Relaxed structures from a DFT study of Ruddlesden-Popper Sr3Ti2O7 with 4 Ba for Sr in 2 formula units; lowest arrangement found, stress-free

They can include metastable forms, forms that only their symmetry keeps from distorting, and reference structures, such as a clean host or a free molecule. Many lattices were held, and may come from another functional. Learned potentials proposed many of the starting structures, and made any amorphous part.

A crystal, started in the Ruddlesden–Popper n = 2 structure (Ba2SrTi2O7), loosely relaxed in PBEsol with the lattice free:
{"group": "Cm", "cell": {"a": 5.602, "b": 5.598, "c": 10.757, "beta": 104.98}, "sites": [["Ba", "2a", 0.3039, 0, 0.6268], ["Ba", "2a", 0.4905, 0, 0.9996], ["O", "2a", 0.1656, 0, 0.3793], ["O", "2a", 0.2944, 0.5, 0.6174], ["O", "2a", 0.4837, 0.5, 0.0011], ["O", "4b", 0.138, 0.2484, 0.8084], ["O", "4b", 0.3303, 0.2481, 0.1959], ["Sr", "2a", 0.1745, 0.5, 0.3617], ["Ti", "2a", 0.0948, 0, 0.1947], ["Ti", "2a", 0.3988, 0.5, 0.8047]]}

A crystal, started in the Ruddlesden–Popper n = 2 structure (Ba2SrTi2O7), loosely relaxed in PBEsol with the lattice free:
{"group": "Cm", "cell": {"a": 20.881, "b": 5.592, "c": 5.597, "beta": 90.03}, "sites": [["Ba", "2a", 0.0004, 0, 0.5023], ["Ba", "2a", 0.1853, 0, 0.5015], ["Ba", "2a", 0.1854, 0.5, 0.0019], ["Ba", "2a", 0.316, 0.5, 0.5012], ["O", "2a", 0.0004, 0, 0.9939], ["O", "2a", 0.1875, 0.5, 0.4956], ["O", "2a", 0.1904, 0, 0.9962], ["O", "2a", 0.3124, 0, 0.4865], ["O", "2a", 0.3127, 0.5, 0.9957], ["O", "2a", 0.4999, 0, 0.4908], ["O", "4b", 0.0939, 0.25, 0.2424], ["O", "4b", 0.094, 0.2529, 0.747], ["O", "4b", 0.4054, 0.2447, 0.7477], ["O", "4b", 0.4062, 0.2477, 0.2402], ["Sr", "2a", 0.0011, 0.5, 0.0085], ["Sr", "2a", 0.3221, 0, 0.0063], ["Ti", "2a", 0.0952, 0.5, 0.5092], ["Ti", "2a", 0.0962, 0, 0.0078], ["Ti", "2a", 0.4052, 0, 0.5095], ["Ti", "2a", 0.4055, 0.5, 0.0084]]}

A crystal, started in the Ruddlesden–Popper n = 2 structure (Ba2SrTi2O7), loosely relaxed in PBEsol with the lattice free:
{"group": "P2_1/m", "cell": {"a": 5.597, "b": 5.594, "c": 10.749, "beta": 104.93}, "sites": [["Ba", "2e", 0.0626, 0.75, 0.1272], ["Ba", "2e", 0.2502, 0.75, 0.4994], ["O", "2e", 0.0724, 0.25, 0.1228], ["O", "2e", 0.2487, 0.25, 0.4999], ["O", "2e", 0.4414, 0.25, 0.8853], ["O", "4f", 0.0967, 0.5025, 0.6949], ["O", "4f", 0.4103, 0.0002, 0.3068], ["Sr", "2e", 0.4367, 0.75, 0.863], ["Ti", "2e", 0.146, 0.25, 0.307], ["Ti", "2e", 0.3554, 0.25, 0.6975]]}

A crystal, started in the Ruddlesden–Popper n = 2 structure (Ba2SrTi2O7), relaxed in PBEsol with the lattice free:
{"group": "Fmm2", "cell": {"a": 5.584, "b": 20.978, "c": 5.59}, "sites": [["Ba", "8c", 0, 0.1827, 0.5039], ["O", "4a", 0, 0, 0.9927], ["O", "8c", 0, 0.1861, 0.9974], ["O", "16e", 0.2489, 0.0913, 0.2467], ["Sr", "4a", 0, 0, 0.51], ["Ti", "8c", 0, 0.093, 0.0108]]}

A crystal, started in the Ruddlesden–Popper n = 2 structure (Ba2SrTi2O7), relaxed in r2SCAN+rVV10 with the lattice free:
{"group": "Fmm2", "cell": {"a": 5.596, "b": 21.071, "c": 5.601}, "sites": [["Ba", "8c", 0, 0.1831, 0.5036], ["O", "4a", 0, 0, 0.9937], ["O", "8c", 0, 0.1856, 0.9981], ["O", "16e", 0.2486, 0.0909, 0.2467], ["Sr", "4a", 0, 0, 0.5083], ["Ti", "8c", 0, 0.0926, 0.0106]]}

A crystal, started in the Ruddlesden–Popper n = 2 structure (Ba2SrTi2O7), relaxed in LDA with the lattice free:
{"group": "I4/mmm", "cell": {"a": 3.908, "c": 20.809}, "sites": [["Ba", "4e", 0, 0, 0.183], ["O", "2b", 0, 0, 0.5], ["O", "4e", 0, 0, 0.3137], ["O", "8g", 0, 0.5, 0.0912], ["Sr", "2a", 0, 0, 0], ["Ti", "4e", 0, 0, 0.407]]}
